Relaxed structures from a DFT study of a recoiling O atom in SiO2; α-quartz structure, bonded to 2 Si, 180-atom cell at 0 K, 68° from pointing at a bonded neighbour, on a line that passes 1.2 Å from the O atom 3.0 Å ahead

They can include metastable forms, forms that only their symmetry keeps from distorting, and reference structures, such as a clean host or a free molecule. Many lattices were held, and may come from another functional. Learned potentials proposed many of the starting structures, and made any amorphous part.

The perfect crystal (SiO2), relaxed in r2SCAN with the lattice free:
{"group": "P3_221", "cell": {"a": 4.908, "c": 5.402}, "sites": [["O", "6c", 0.1404, 0.7282, 0.5512], ["Si", "3a", 0, 0.4674, "1/3"]]}

A supercell (120 O and 60 Si atoms), relaxed in r2SCAN:
180
Lattice="2.4538 -12.7503 5.4025 12.269 4.2501 -5.4025 -4.9076 8.5002 10.8049" pbc="T T T"
O 10.59 4.842 -2.981
O 11.167 -1.157 -2.42
O 8.714 3.092 -2.42
Si 7.2 0 -1.8
Si 12.108 0 -1.8
Si 9.654 4.25 -1.8
O 6.257 1.156 -1.179
O 11.165 1.156 -1.179
O 8.711 5.405 -1.179
O 8.142 -0.59 -0.622
O 5.687 3.66 -0.621
O 10.595 3.66 -0.62
Si 11.122 -6.234 0
Si 3.761 -1.984 0
Si 8.669 -1.984 -0.001
Si 6.215 2.265 0
Si 11.122 2.265 -0.001
Si 8.669 6.516 0
O 12.595 -6.002 0.62
O 5.234 -1.752 0.62
O 10.142 -1.753 0.619
O 2.781 2.497 0.619
O 7.688 2.498 0.62
O 10.142 6.749 0.62
O 10.141 -6.75 1.179
O 2.779 -2.5 1.179
O 7.687 -2.499 1.179
O 12.594 -2.499 1.18
O 5.233 1.751 1.18
O 10.14 1.75 1.179
O 7.687 6 1.179
Si 8.669 -6.515 1.801
Si 13.576 -6.515 1.801
Si 1.307 -2.265 1.801
Si 6.215 -2.265 1.801
Si 11.122 -2.265 1.801
Si 3.761 1.985 1.801
Si 8.669 1.985 1.801
Si 6.215 6.235 1.801
O 8.137 -7.909 2.421
O 0.776 -3.658 2.421
O 5.683 -3.658 2.421
O 10.59 -3.658 2.422
O 3.229 0.592 2.422
O 8.137 0.592 2.421
O 5.682 4.842 2.421
O 8.136 9.092 2.422
O 6.259 -9.657 2.982
O 3.806 -5.408 2.982
O 8.713 -5.407 2.982
O 1.352 -1.157 2.982
O 6.26 -1.157 2.982
O 11.167 -1.157 2.982
O 3.806 3.093 2.982
O 8.713 3.094 2.982
O 6.26 7.342 2.982
Si 2.292 -8.5 3.602
Si 7.2 -8.5 3.602
Si 9.654 -4.25 3.602
Si 4.746 -4.25 3.603
Si 2.292 0 3.602
Si 7.2 0 3.602
Si 4.746 4.25 3.602
Si 9.654 4.25 3.602
Si 7.2 8.5 3.603
O 1.35 -7.345 4.223
O 6.258 -7.345 4.223
O 3.803 -3.095 4.224
O 8.711 -3.094 4.223
O 1.35 1.156 4.223
O 6.257 1.156 4.223
O 3.803 5.406 4.223
O 8.711 5.406 4.223
O 6.257 9.655 4.224
O 3.234 -9.09 4.781
O 0.78 -4.84 4.782
O 5.687 -4.84 4.782
O 10.595 -4.84 4.782
O 3.233 -0.59 4.782
O 8.141 -0.589 4.782
O 0.779 3.661 4.782
O 5.688 3.661 4.781
O 3.234 7.91 4.782
O 8.141 7.911 4.782
Si 3.761 -10.485 5.401
Si 1.307 -6.235 5.402
Si 6.215 -6.235 5.402
Si 3.761 -1.984 5.402
Si 8.668 -1.984 5.402
Si 1.307 2.266 5.402
Si 6.215 2.266 5.401
Si 3.761 6.515 5.402
Si 8.669 6.516 5.402
Si 6.215 10.766 5.402
O 2.78 -6.002 6.022
O 7.688 -6.002 6.022
O 0.326 -1.752 6.022
O 5.234 -1.752 6.022
O 10.141 -1.752 6.022
O 2.78 2.498 6.022
O 7.688 2.497 6.021
O 0.327 6.747 6.021
O 5.234 6.749 6.022
O 7.688 10.999 6.022
O 2.779 -10.999 6.581
O 5.233 -6.75 6.582
O 2.779 -2.5 6.582
O 7.687 -2.5 6.582
O 0.326 1.75 6.582
O 5.233 1.751 6.581
O 10.141 1.751 6.582
O 2.779 6.001 6.582
O 7.687 6 6.582
O 5.233 10.251 6.582
Si 3.761 -6.515 7.204
Si 1.307 -2.265 7.203
Si 6.215 -2.265 7.204
Si 11.123 -2.265 7.203
Si -1.146 1.985 7.204
Si 3.761 1.985 7.203
Si 8.669 1.985 7.204
Si 1.307 6.235 7.204
Si 6.215 6.236 7.204
Si 3.761 10.485 7.203
O 3.229 -7.908 7.824
O 0.775 -3.658 7.823
O 5.683 -3.658 7.823
O -1.678 0.592 7.823
O 3.229 0.592 7.824
O 8.137 0.592 7.824
O 0.775 4.842 7.824
O 5.683 4.842 7.824
O 3.229 9.092 7.823
O 1.352 -9.658 8.384
O 3.805 -5.407 8.384
O 1.352 -1.158 8.385
O 6.259 -1.157 8.384
O -1.102 3.093 8.384
O 3.806 3.093 8.384
O 8.713 3.093 8.385
O 1.352 7.343 8.385
Si 2.292 -8.5 9.005
Si -0.161 -4.25 9.005
Si 4.747 -4.25 9.004
Si 2.293 0 9.005
Si 7.2 0 9.005
Si -0.161 4.25 9.005
Si 4.746 4.251 9.005
O 1.349 -7.344 9.625
O -1.104 -3.094 9.626
O 3.804 -3.095 9.626
O 1.349 1.155 9.626
O 6.257 1.156 9.626
O -1.104 5.406 9.626
O 3.803 5.406 9.625
O 0.78 -4.84 10.183
O -1.674 -0.59 10.184
O 3.233 -0.59 10.185
O 8.141 -0.59 10.184
O 0.78 3.66 10.184
O 5.687 3.661 10.184
O -1.675 7.911 10.184
Si 1.307 -6.235 10.804
Si -1.147 -1.985 10.805
Si 3.761 -1.985 10.804
Si 1.307 2.266 10.805
O 0.326 -1.752 11.425
O 5.234 -1.752 11.425
O -2.127 2.498 11.425
O 2.78 2.498 11.425
O 0.325 -6.749 11.984
O 2.779 -2.5 11.984
O 0.326 1.75 11.984
Si 1.307 -2.265 12.606
Si -1.146 1.985 12.606
O 0.775 -3.658 13.226
O -1.679 0.592 13.226
O -1.102 -5.407 13.787
Si -0.162 -4.25 14.407
O -1.105 -3.094 15.027

A supercell after a recoil (120 O and 60 Si atoms), relaxed in r2SCAN:
180
Lattice="2.4538 -12.7503 5.4025 12.269 4.2501 -5.4025 -4.9076 8.5002 10.8049" pbc="T T T"
O 10.573 4.979 -2.847
O 8.585 3.237 -2.519
O 11.245 -1.189 -2.377
Si 9.564 4.297 -1.783
Si 12.184 -0.032 -1.744
Si 7.308 -0.011 -1.647
O 6.295 1.113 -1.082
O 11.211 1.102 -1.125
O 8.637 5.425 -1.091
O 3.376 -0.608 -0.611
O 10.459 3.571 -0.649
O 5.638 3.611 -0.532
O 8.229 -0.564 -0.433
Si 3.854 -2.023 0.003
Si 11.067 2.238 0.017
Si 11.125 -6.242 0.085
Si 8.736 -2.013 0.08
Si 6.215 2.239 0.083
Si 8.646 6.52 0.102
O 12.626 -5.997 0.637
O 10.247 -1.871 0.621
O 5.34 -1.829 0.609
O 2.825 2.418 0.674
O 7.68 2.535 0.697
O 10.142 6.734 0.674
O 2.841 -2.507 1.18
O 10.105 1.715 1.216
O 10.18 -6.664 1.334
O 7.776 -2.534 1.28
O 5.267 1.681 1.271
O 0.346 1.759 1.268
O 7.705 5.995 1.31
Si 1.356 -2.313 1.8
Si 6.275 -2.298 1.841
Si 8.693 -6.451 1.936
Si 13.599 -6.432 1.86
Si 11.164 -2.261 1.891
Si 3.787 1.909 1.873
Si 8.656 1.998 1.874
Si 6.203 6.182 1.872
O 5.655 4.753 2.393
O 0.862 -3.697 2.476
O 5.718 -3.68 2.464
O 10.693 -3.664 2.546
O 3.256 0.519 2.495
O 8.104 0.626 2.519
O 7.897 9.054 2.529
O 8.154 -7.825 2.589
O 6.278 -9.633 2.996
O 3.792 -5.369 3.032
O 1.326 -1.168 2.951
O 6.251 -1.168 3.002
O 11.008 -1.098 3.013
O 8.699 -5.297 3.073
O 3.811 3.011 3.058
O 8.722 3.107 3.054
O 6.177 7.204 3.133
Si 2.239 -0.021 3.632
Si 4.773 4.176 3.623
Si 2.347 -8.475 3.712
Si 7.182 -8.494 3.698
Si 4.768 -4.238 3.653
Si 9.692 -4.193 3.713
Si 7.13 0.018 3.656
Si 9.633 4.28 3.68
Si 7.06 8.409 3.751
O 1.328 1.189 4.202
O 3.844 -3.065 4.274
O 8.831 -2.967 4.309
O 6.172 1.155 4.28
O 3.847 5.316 4.281
O 8.683 5.452 4.255
O 6.217 -7.379 4.364
O 6.087 9.535 4.376
O 1.543 -7.313 4.488
O 3.326 -9.178 4.787
O 0.861 -4.839 4.85
O 5.713 -4.841 4.819
O 5.755 3.651 4.793
O 3.229 7.747 4.762
O 10.553 -4.829 4.924
O 3.076 -0.616 4.881
O 8.004 -0.547 4.889
O 0.719 3.653 4.906
O 8.084 7.904 4.905
Si 1.286 2.239 5.438
Si 3.91 6.445 5.433
Si 3.796 -10.555 5.474
Si 6.235 -6.214 5.493
Si 3.66 -1.997 5.478
Si 8.526 -1.934 5.513
Si 6.206 2.259 5.468
Si 8.694 6.516 5.474
Si 6.205 10.713 5.484
Si 1.431 -6.15 5.607
O 5.41 6.737 5.978
O 0.926 6.751 5.986
O 7.731 10.867 5.992
O 7.736 -6 6.065
O 0.24 -1.665 6.063
O 2.745 2.486 6.083
O 7.671 2.496 6.105
O 5.061 -1.67 6.198
O 2.847 -5.788 6.313
O 9.801 -1.535 6.408
O 7.467 -2.622 6.513
O 2.645 -2.591 6.592
O 0.317 1.644 6.59
O -0.385 6.847 6.63
O 5.287 -6.632 6.735
O 5.211 1.785 6.651
O 10.12 1.832 6.734
O 7.795 5.949 6.698
O 5.271 10.33 6.744
O 0.419 -6.641 6.779
O 3.13 5.913 6.76
Si 1.203 -2.238 7.23
Si -1.126 1.961 7.238
Si 6.295 6.208 7.243
Si 6.093 -2.289 7.279
Si 3.735 1.997 7.267
Si 8.634 2.058 7.332
Si 3.748 10.487 7.254
Si 10.866 -2.287 7.353
Si 1.65 6.148 7.353
Si 3.897 -6.242 7.491
O 5.564 -3.686 7.879
O 0.602 -3.589 7.882
O -1.676 0.604 7.914
O 3.23 0.609 7.913
O 0.984 4.78 7.88
O 5.707 4.83 7.85
O 8.095 0.686 7.981
O 3.342 9.119 8.008
O 3.364 -7.641 8.126
O 1.434 -9.476 8.337
O 1.317 -1.132 8.397
O -1 3.107 8.368
O 3.778 3.122 8.431
O 6.301 -1.198 8.451
O 8.665 3.208 8.479
O 1.58 7.247 8.532
Si 4.668 -4.492 8.977
Si -0.35 -4.174 9.047
Si -0.036 4.223 9.018
Si 4.759 4.253 9.035
Si 2.339 -8.389 9.12
Si 2.321 -0.064 9.068
Si 7.189 -0.024 9.111
Si -2.58 8.443 9.09
O -0.992 5.378 9.619
O 1.356 -7.275 9.748
O 3.673 -3.398 9.683
O -1.264 -3.018 9.706
O 3.825 5.42 9.665
O 1.416 1.051 9.8
O 6.204 1.058 9.801
O 3.295 -0.802 10.126
O 0.558 -4.815 10.224
O 8.183 -0.644 10.229
O 0.852 3.594 10.212
O 5.698 3.622 10.195
O -1.737 -0.514 10.318
Si 3.729 -2.21 10.794
Si 0.94 -6.233 10.882
Si -1.213 -1.925 10.91
Si 1.359 2.229 10.903
O 5.224 -2.016 11.39
O -2.072 2.491 11.432
O 0.292 -1.727 11.465
O 2.828 2.496 11.516
O -0.172 -6.908 11.803
O 2.729 -2.569 12.016
O 0.364 1.78 12.099
Si 1.272 -2.26 12.642
Si -1.13 2.009 12.667
O 0.674 -3.617 13.275
O -1.67 0.628 13.305
O -1.009 -5.544 13.955
O -1.115 -3.232 15.173
